Relaxed structures: amorphous Al72Sr17Si11 oxynitride with 22% N

A learned potential made each cell by melting and quenching, and DFT then relaxed it at 0 K.

A cell of the glass, with its volume free (Al30N12O44Si5Sr7), relaxed in r2SCAN+rVV10:
98
Lattice="10.714 0 0 0 10.714 0 0 0 10.714" pbc="T T T"
Al 1.203 0.133 0.268
Si 5.36 3.301 0.278
O 7.859 0.437 0.359
O 0.244 4.132 0.472
Al 9.293 10.15 0.547
Al 5.294 6.471 0.684
Si 9.506 3.661 0.932
O 2.228 9.602 0.936
O 1.472 1.73 0.988
N 4.073 2.353 0.982
O 9.067 8.527 1.088
N 3.657 7.156 1.189
Sr 4.705 10.115 1.223
O 8.694 4.934 1.508
O 6.401 3.499 1.585
O 10.521 0.094 1.669
N 6.48 6.554 2.163
Al 7.975 7.731 2.172
O 9.802 2.695 2.26
O 3.242 4.727 2.282
Al 7.162 4.874 2.446
Al 0.506 1.578 2.497
Sr 7.638 1.651 2.572
Al 3.335 3.076 2.583
Si 3.1 6.308 2.565
Sr 0.403 8.61 2.781
O 1.561 6.602 2.995
O 7.016 8.95 3.084
O 1.679 2.751 3.367
Sr 0.086 4.835 3.47
O 9.03 7.086 3.477
Al 5.604 7.576 3.505
O 4.511 9.095 3.452
O 4.145 6.565 3.832
O 8.909 0.249 4.061
O 0.926 0.627 4.125
O 3.965 2.508 4.189
N 7.584 4.602 4.214
O 6.277 0.597 4.26
Al 7.48 10.004 4.441
Al 7.99 6.355 4.699
Al 2.295 1.693 4.771
Si 3.854 9.399 4.871
Al 10.263 0.099 5.09
O 3.513 0.281 5.079
Al 5.007 1.4 5.072
O 6.444 7.181 5.132
O 2.534 8.517 5.156
O 10.601 9.074 5.364
Al 7.814 3.927 5.835
O 9.179 6.369 6.122
O 4.823 9.071 6.113
N 7.931 9.231 6.054
Sr 4.069 6.242 6.222
N 9.461 3.47 6.285
Al 1.348 8.816 6.316
O 1.416 4.714 6.375
Al 9.466 8.141 6.465
O 2.175 1.972 6.629
O 10.422 0.75 6.696
O 5.412 1.782 6.692
Al 6.363 8.372 6.657
Al 10.377 4.959 6.846
O 6.873 4.17 7.264
O 0.608 7.577 7.277
Al 9.541 2.092 7.418
Al 2.407 3.607 7.356
O 4.153 4.094 7.558
O 1.498 9.933 7.67
Al 5.636 3.077 7.838
O 5.801 7.108 7.85
Al 8.039 10.07 7.777
Al 1.186 1.012 7.909
Sr 4.265 0.026 8.091
O 9.384 8.894 8.124
O 8.264 1.114 8.225
N 6.468 9.503 8.342
O 2.872 6.27 8.494
O 0.117 2.33 8.607
N 10.481 5.312 8.633
Al 1.15 6.508 8.625
Al 0.3 9.023 8.804
Si 5.647 8.264 9.14
Al 3.692 4.922 9.222
Sr 7.67 5.556 9.215
N 2.329 3.649 9.287
O 2.231 0.86 9.472
Al 0.493 3.877 9.48
N 5.942 2.412 9.58
N 4.176 8.867 9.674
Al 7.608 1.674 9.824
O 1.189 7.856 9.815
O 10.556 10.297 9.945
O 8.68 2.991 10.413
N 5.097 4.901 10.382
O 6.401 7.438 10.351
Al 2.656 2.297 10.507
Al 2.801 8.197 10.651

A cell of the glass, with its volume free (Al30N12O43Si4Sr8), relaxed in r2SCAN+rVV10:
97
Lattice="10.5813 0 0 0 10.5813 0 0 0 10.5813" pbc="T T T"
O 4.477 10.559 0
N 9.84 3.226 0.081
Al 1.493 4.742 0.426
Sr 6.332 8.47 0.392
Al 9.2 5.027 0.492
O 0.179 5.921 0.758
O 2.655 6.09 1.003
Al 1.258 10.082 1.144
O 4.125 3.967 1.221
Si 4.29 5.601 1.29
N 0.118 8.658 1.267
O 6.977 1.892 1.5
Si 10.552 2.601 1.534
O 0.295 0.948 1.603
N 1.466 3.39 1.619
N 7.799 4.629 1.585
Al 1.195 7.204 1.563
O 8.103 7.362 1.591
O 8.096 9.986 1.629
Si 4.056 10.446 1.573
N 2.837 9.22 1.702
Al 9.106 8.674 2.214
Al 6.884 0.382 2.341
O 5.461 9.954 2.288
N 3.453 1.288 2.397
Al 3.056 3.121 2.434
Al 7.253 6.077 2.409
Al 7.665 3.137 2.555
N 5.251 6.087 2.647
O 9.4 2.644 2.736
O 1.649 7.105 3.279
Al 2.673 8.575 3.42
O 6.133 3.324 3.859
O 9.196 9.06 3.948
N 3.118 4.288 3.981
Al 3.01 0.66 4.078
O 7.219 0.7 4.084
Al 4.957 4.784 4.128
O 7.367 6.606 4.07
Al 5.637 7.358 4.112
Sr 10.376 0.859 4.151
Al 1.686 5.605 4.258
O 4.158 8.304 4.254
O 1.869 9.876 4.276
O 0.109 4.959 4.436
Al 5.969 1.779 4.837
Al 7.925 9.792 4.943
O 6.461 8.794 4.991
N 4.491 0.624 5.224
O 2.084 1.768 5.152
N 5.323 6.047 5.538
Al 2.482 3.472 5.56
O 9.554 2.404 5.687
Al 4.965 9.49 5.734
Al 7.25 6.239 5.8
O 2.185 6.375 5.819
Al 10.012 4.079 5.855
Sr 0.133 8.156 5.924
O 8.531 5.13 6.156
O 8.962 10.42 6.22
Al 3.802 6.855 6.341
O 6.448 2.271 6.437
Al 3.357 1.384 6.516
O 1.181 4.077 6.566
O 3.896 8.547 6.738
N 3.721 3.131 6.795
Al 9.302 1.408 7.105
O 7.942 7.358 7.06
O 6.149 10.015 7.227
Al 5.341 3.324 7.419
Al 1.68 5.417 7.64
Al 6.514 1.054 7.781
O 0.14 6.368 7.768
O 2.755 0.488 7.877
O 9.588 3.883 7.876
Al 9.058 5.562 7.854
Al 7.015 8.589 7.959
O 0.809 9.252 8.011
O 3.377 6.171 8.054
O 5.94 4.732 8.232
N 0.179 1.433 8.29
O 8.057 1.471 8.391
Si 1.221 0.165 8.468
O 5.431 2.062 8.741
O 5.665 7.706 8.657
Al 5.04 6.087 8.806
Al 0.092 3.149 8.983
Sr 3.438 8.895 9.021
O 1.557 4.305 9.265
O 7.933 9.186 9.307
O 8.581 5.736 9.558
Sr 9.891 7.866 9.556
Sr 3.378 2.052 9.942
Sr 7.094 3.417 9.994
O 1.631 0.004 10.067
Sr 9.045 0.544 10.336
O 5.037 6.137 10.554

A cell of the glass, with its volume free (Al30N12O44Si5Sr7), relaxed in r2SCAN+rVV10:
98
Lattice="10.6703 0 0 0 10.6703 0 0 0 10.6703" pbc="T T T"
O 8.538 8.132 0.066
Al 2.431 8.838 0.312
Al 2.947 1.22 0.469
Al 0.221 2.551 0.522
Si 10.069 8.14 0.628
O 8.204 0.277 0.691
N 0.749 4.275 0.673
O 10.427 6.538 0.786
N 3.563 10.219 0.852
Al 7.894 1.972 0.994
Sr 6.392 9.101 1.135
O 1.262 1.314 1.26
O 5.449 6.552 1.349
Al 1.482 5.836 1.446
O 3.773 2.395 1.63
O 9.395 2.814 1.566
N 2.318 7.532 1.67
Al 9.927 4.542 1.921
O 6.605 2.64 1.956
O 3.115 5.089 2.022
O 10.273 8.725 2.228
Al 3.985 6.826 2.278
Al 3.769 10.09 2.683
Al 5.182 2.078 2.756
O 8.64 5.362 2.791
Al 1.344 8.446 2.941
Al 1.244 0.925 3.004
Al 3.139 3.571 2.971
O 4.574 8.559 2.961
O 7.611 10.129 2.974
O 0.556 5.253 3.062
Sr 6.283 4.911 3.21
Al 9.256 9.786 3.27
O 5.17 0.445 3.426
N 2.107 10.05 3.467
O 10.267 0.576 3.613
O 1.949 2.436 3.711
O 4.502 6.377 3.998
N 4.622 3.246 4.059
O 1.237 7.376 4.358
Al 6.737 10.615 4.379
Al 8.696 5.405 4.592
Si 0.913 5.779 4.593
Al 4.944 8.04 4.602
O 9.034 8.771 4.703
O 7.922 3.872 4.89
O 7.484 6.618 5.058
N 2.243 4.898 5.191
Al 10.045 1.151 5.293
N 6.267 9.067 5.262
Al 1.961 3.046 5.444
Si 7.705 8.173 5.441
Al 3.659 6.003 5.545
N 8.091 0.868 5.579
N 10.207 5.613 5.676
N 0.31 2.558 5.911
Al 4.803 3.35 5.86
Sr 1.83 9.241 5.901
O 3.852 7.746 5.979
Al 7.748 2.639 6.075
O 10.501 10.462 6.348
O 4.956 5.073 6.353
O 3.326 2.605 6.679
O 6.163 2.738 6.792
Al 10.276 3.942 6.758
Al 8.821 10.228 6.805
O 8.132 8.573 7.006
O 2.838 0.091 7.405
O 8.747 3.299 7.415
Al 10.521 6.457 7.38
O 1.382 7.341 7.484
Sr 4.928 9.304 7.878
Al 5.351 5.658 7.999
Si 3.376 1.474 8.051
O 0.244 4.856 8.135
O 3.69 6.13 8.335
O 4.962 1.209 8.391
O 6.527 6.854 8.539
O 8.993 10.569 8.478
Al 6.038 2.585 8.612
O 9.455 7.026 8.608
Si 2.412 7.037 8.722
Sr 0.66 0.183 8.789
Al 7.953 8.041 8.794
O 5.522 4.231 9.048
Al 8.892 3.032 9.162
O 2.99 8.425 9.339
O 6.821 9.462 9.329
N 2.633 1.938 9.483
O 10.277 2.112 9.645
Al 7.81 0.248 9.667
N 7.397 2.112 9.722
Al 10.631 5.341 9.914
O 1.657 6.186 9.877
O 9.028 4.551 10.035
Sr 3.246 4.245 10.172
Sr 7.092 5.645 10.623
O 0.607 8.98 10.562

A cell of the glass, with its volume free (Al32N12O45Si4Sr7), relaxed in r2SCAN+rVV10:
100
Lattice="10.6945 0 0 0 10.6945 0 0 0 10.6945" pbc="T T T"
Al 8.124 4.699 0.006
O 1.187 5.723 0.504
Al 2.827 8.823 0.522
Sr 4.979 2.866 0.718
Al 9.442 10.669 0.68
O 9.453 5.821 0.789
O 0.486 0.206 1.244
O 10.015 3.39 1.284
Al 5.37 9.969 1.471
O 1.413 8.415 1.561
O 8.486 1.173 1.734
Al 0.151 5.031 1.831
O 4.11 8.728 1.78
O 4.527 0.773 1.986
O 7.358 4.166 2.059
Al 8.565 2.875 2.316
O 9.434 9.601 2.311
Sr 8.36 7.365 2.412
O 6.757 9.394 2.442
Al 0.563 9.619 2.499
O 1.859 4.295 2.575
Sr 2.633 6.717 2.646
O 4.568 4.154 2.667
Sr 0.758 2.045 2.829
Al 7.938 10.625 2.979
O 2.097 10.579 3.103
Al 6.148 4.722 3.218
Al 3.604 0.849 3.429
O 10.541 5.902 3.351
Si 3.159 3.898 3.491
O 6.174 6.466 3.457
O 6.61 1.008 3.68
O 9.399 3.089 3.81
Sr 5.192 8.588 4.129
N 2.974 2.391 4.154
O 0.422 9.33 4.444
O 3.38 5.14 4.583
Al 2.17 9.664 4.595
O 8.552 10.673 4.714
O 2.753 8.024 4.756
O 8.416 6.725 4.943
O 3.751 10.479 4.907
O 6.511 4.493 4.973
Al 9.946 5.96 5.007
Al 6.779 6.274 5.165
Si 6.966 0.798 5.254
N 0.33 1.376 5.252
Al 10.159 10.471 5.418
Al 9.557 2.53 5.484
O 7.771 2.188 5.72
Al 1.899 2.176 5.75
O 6.419 10.01 5.816
O 5.541 1.586 6.05
Al 6.208 3.246 6.232
Si 3.34 4.797 6.198
O 5.89 7.315 6.243
Al 2.086 7.364 6.225
O 9.731 4.429 6.305
N 0.349 6.733 6.296
N 1.9 3.918 6.448
Al 4.257 0.431 6.509
O 4.662 4.092 6.812
O 3.229 6.254 6.929
O 2.806 1.279 6.951
Al 0.663 5.067 7.105
Al 6.05 8.894 7.122
O 9.925 9.839 7.149
O 9.651 2.161 7.376
O 1.674 8.652 7.416
Al 10.602 8.165 7.509
O 7.112 3.56 7.774
Al 8.896 3.686 7.805
N 4.452 9.752 7.769
Al 9.348 0.626 8.211
N 7.068 8.524 8.535
N 7.569 0.627 8.622
Sr 2.911 3.029 8.644
Al 2.937 8.975 8.624
O 1.208 5.452 8.748
Sr 5.317 6.211 8.712
Al 6.725 2.205 8.992
O 9.913 7.336 8.996
O 4.966 1.839 9.119
Al 4.503 0.128 9.38
N 9.572 4.225 9.406
Si 7.139 9.944 9.515
Al 8.236 7.668 9.576
N 10.146 0.909 9.829
N 3.11 7.61 9.832
Al 10.521 5.804 9.922
O 3.819 4.776 10.032
Al 2.499 5.914 9.971
N 2.731 10.347 9.984
O 7.377 6.217 10.117
Al 10.404 2.759 10.278
Al 1.252 0.675 10.4
O 7.13 3.23 10.375
O 1.471 2.444 10.48
O 8.454 9.327 10.5
N 5.804 10.237 10.472
